Relaxed crystal structures

TiNb2Ga (P42/mmc), relaxed in r2SCAN:
{"group": "P4_2/mmc", "cell": {"a": 5.092, "c": 5.206}, "sites": [["Ti", "2e", 0, 0, 0.25], ["Ga", "2c", 0, 0.5, 0], ["Nb", "4k", 0.2453, 0.5, 0.5]]}

ZrTiGa (P63/mmc), relaxed in r2SCAN:
{"group": "P6_3/mmc", "cell": {"a": 4.632, "c": 5.794}, "sites": [["Zr", "2a", 0, 0, 0], ["Ti", "2d", "1/3", "2/3", 0.75], ["Ga", "2c", "1/3", "2/3", 0.25]]}

Ti3NbGa2 (P-3m1), relaxed in r2SCAN:
{"group": "P-3m1", "cell": {"a": 4.538, "c": 5.42}, "sites": [["Nb", "1a", 0, 0, 0], ["Ti", "1b", 0, 0, 0.5], ["Ti", "2d", "1/3", "2/3", 0.7708], ["Ga", "2d", "1/3", "2/3", 0.2639]]}

Ti2MoGa (Fm-3m), relaxed in r2SCAN:
{"group": "Fm-3m", "cell": {"a": 6.293}, "sites": [["Ga", "4a", 0, 0, 0], ["Mo", "4b", 0.5, 0.5, 0.5], ["Ti", "8c", 0.25, 0.25, 0.25]]}

Ti2MoGa (Fm-3m), relaxed in r2SCANh:
{"group": "Fm-3m", "cell": {"a": 6.281}, "sites": [["Ga", "4a", 0, 0, 0], ["Mo", "4b", 0.5, 0.5, 0.5], ["Ti", "8c", 0.25, 0.25, 0.25]]}

Rh2TiGa (Fm-3m), relaxed in r2SCANh:
{"group": "Fm-3m", "cell": {"a": 6.062}, "sites": [["Ga", "4a", 0, 0, 0], ["Ti", "4b", 0.5, 0.5, 0.5], ["Rh", "8c", 0.25, 0.25, 0.25]]}

Ti2MoGa (Cmcm), relaxed in r2SCAN:
{"group": "Cmcm", "cell": {"a": 6.042, "b": 9.18, "c": 4.498}, "sites": [["Ga", "4c", 0, 0.1508, 0.25], ["Mo", "4c", 0, 0.6328, 0.25], ["Ti", "8g", 0.2498, 0.8901, 0.25]]}
